Relaxed structures from a DFT study of VBr2 (C2/m)

They can include metastable forms and reference structures, such as a clean host or a free molecule. Learned potentials proposed many of the starting structures, and made any amorphous part.

A crystal (VBr2, net moment 6 μB), relaxed in rev-vdW-DF2:
{"group": "P-3m1", "cell": {"a": 3.808, "c": 6.113}, "sites": [["Br", "2d", "1/3", "2/3", 0.7631], ["V", "1a", 0, 0, 0]]}

A crystal (VBr2), relaxed in rev-vdW-DF2:
{"group": "C2/m", "cell": {"a": 6.298, "b": 3.792, "c": 6.267, "beta": 91.48}, "sites": [["Br", "4i", 0.1665, 0.5, 0.7405], ["V", "2c", 0, 0, 0.5]]}
